Relaxed crystal structures

PbHfN2 (P4/nmm), relaxed in r2SCAN:
{"group": "P4/nmm", "origin": 2, "cell": {"a": 4.03, "c": 7.947}, "sites": [["Pb", "2c", 0.25, 0.25, 0.8639], ["Hf", "2c", 0.25, 0.25, 0.4034], ["N", "2b", 0.75, 0.25, 0.5], ["N", "2c", 0.25, 0.25, 0.1475]]}
